Relaxed structures from a DFT study of interstitial H in amorphous In2O3

They can include metastable forms and reference structures, such as a clean host or a free molecule. Learned potentials proposed many of the starting structures, and made any amorphous part.

A periodic cell (72 In and 108 O atoms), relaxed in r2SCAN:
180
Lattice="13.4364 0 0 0 13.4364 0 0 0 13.4364" pbc="T T T"
O 12.639 12.032 0.126
O 2.012 3.795 0.223
O 11.092 4.083 0.238
O 12.405 1.717 0.426
In 2.195 9.117 0.421
In 7.371 9.743 0.357
O 8.475 2.12 0.456
O 0.176 9.446 0.646
In 6.849 3.475 0.679
O 11.035 7.058 0.684
O 1.813 7.092 0.838
In 13.372 3.757 1.02
O 5.983 8.138 0.962
O 7.754 5.394 1.116
O 5.638 10.919 1.119
O 9.329 12.989 1.112
O 10.708 10.415 1.331
In 13.157 7.238 1.41
In 2.696 13.277 1.391
O 6.666 0.526 1.7
In 3.705 3.917 1.692
In 10.538 5.322 1.781
In 10.01 8.533 1.92
O 4.453 5.878 2.008
In 12.729 10.76 2.054
O 8.072 10.343 2.228
O 3.239 1.849 2.274
In 8.693 1.206 2.395
O 5.697 3.268 2.352
In 6.47 6.533 2.359
O 3.022 9.056 2.362
O 1.007 0.139 2.498
In 12.419 0.894 2.468
O 12.569 5.46 2.544
In 4.981 9.502 2.605
In 6.618 12.106 2.629
O 13.432 2.771 2.846
O 11.984 8.58 2.773
O 10.608 1.87 2.921
O 1.998 4.659 2.873
In 9.8 11.633 2.905
In 2.766 6.592 3.013
O 8.55 7.533 2.999
O 4.268 12.833 2.955
O 11.782 12.407 3.059
In 5.177 1.403 3.201
O 9.607 4.721 3.402
O 0.964 7.648 3.438
In 1.685 1.77 3.735
O 8.386 12.901 3.694
O 5.784 8.021 3.836
O 0.523 10.951 3.77
O 7.885 2.231 4.055
In 0.241 4.538 4.148
In 1.823 9.436 4.138
O 6.114 10.72 4.072
In 7.692 9.193 4.175
O 9.69 9.96 4.231
O 6.825 5.606 4.26
In 10.208 3.12 4.59
In 12.521 7.661 4.565
In 8.889 6.21 4.779
O 5.955 0.195 4.948
O 3.597 10.178 4.863
O 0.13 0.887 4.952
O 4.713 2.681 4.951
In 4.539 12.007 5.008
In 6.736 3.68 5.069
In 13.123 12.33 5.13
O 3.381 6.183 5.151
O 1.641 3.211 5.333
O 10.835 6.727 5.345
In 7.979 0.575 5.448
O 12.079 3.741 5.541
O 0.087 6.077 5.595
In 5.513 6.734 5.572
O 7.9 7.89 5.844
O 11.146 12.213 5.768
O 8.793 4.311 5.891
O 12.631 9.295 5.905
In 10.792 10.198 5.913
O 9.798 1.581 6.05
In 3.456 4.154 6.115
O 1.85 8.695 6.171
O 3.477 13.304 6.338
In 13.345 2.293 6.487
O 5.535 4.813 6.536
In 5.046 1.246 6.627
In 3.856 9.4 6.823
O 6.941 2.3 6.907
In 1.599 6.74 6.889
O 8.392 12.65 6.938
In 11.689 5.644 6.981
O 5.139 11.118 7.02
O 0.225 11.927 7.189
O 4.951 7.754 7.295
In 10.441 13.382 7.336
In 0.619 9.908 7.449
In 9.037 2.951 7.504
O 9.822 10.027 7.669
O 12.196 1.116 7.801
O 4.081 2.724 7.774
In 8.766 8.266 7.78
O 2.578 5.216 7.886
In 6.94 11.611 7.984
O 0.892 2.809 8.234
O 10.462 6.97 8.153
O 2.627 10.463 8.226
In 3.599 12.316 8.236
O 10.742 4.099 8.265
O 13.319 6.159 8.294
In 5.939 3.835 8.357
O 7.753 6.666 8.579
O 5.484 13.356 8.567
O 1.961 7.964 8.787
O 7.048 9.516 8.775
O 9.674 1.404 8.91
O 8.037 4.012 9.041
In 13.306 13.105 8.999
O 2.025 0.032 9.116
In 2.652 2.047 9.133
O 12.84 9.485 9.084
In 6.063 7.552 9.184
O 11.095 12.31 9.196
In 9.429 5.628 9.314
In 0.813 4.533 9.386
In 10.953 10.224 9.444
O 5.123 5.434 9.483
In 11.56 2.518 9.586
In 3.246 6.363 9.632
O 7.984 12.011 9.761
In 0.13 7.675 9.927
O 5.957 2.767 10.239
O 4.361 8.127 10.195
O 9.431 8.963 10.241
In 2.85 9.567 10.21
In 9.496 13.319 10.328
In 5.763 0.637 10.53
O 12.899 1.167 10.477
O 2.493 3.594 10.544
O 12.596 4.093 10.545
O 3.786 11.46 10.554
O 1.431 6.122 10.705
In 7.802 10.188 10.695
In 8.107 2.895 10.803
O 3.715 1.092 10.887
O 0.463 12.14 11.001
O 10.142 2.982 11.205
O 7.835 0.889 11.304
In 2.428 12.865 11.348
In 5.355 4.634 11.436
O 9.733 6.049 11.394
O 6.564 6.775 11.423
O 12.168 7.287 11.387
O 1.202 9.098 11.405
O 11.267 10.254 11.707
In 10.446 8.216 11.941
In 11.7 5.274 11.953
O 6.252 9.715 11.964
O 10.642 0.163 12.081
O 3.89 6.051 12.058
In 13.295 10.479 12.145
O 7.313 4.237 12.189
In 2.943 2.497 12.29
O 5.747 12.983 12.329
In 13.05 0.343 12.363
In 5.077 7.826 12.392
O 3.68 9.321 12.549
In 4.742 11.181 12.591
O 8.433 11.318 12.562
In 1.918 5.714 12.694
In 8.088 6.25 12.688
O 1.742 0.826 12.867
In 10.442 2.147 13.089
O 4.753 3.368 13.118
In 10.466 11.75 13.149
In 7.616 13.343 13.206
O 13.335 5.496 13.294
O 8.826 8.261 13.298
O 2.827 11.802 13.372
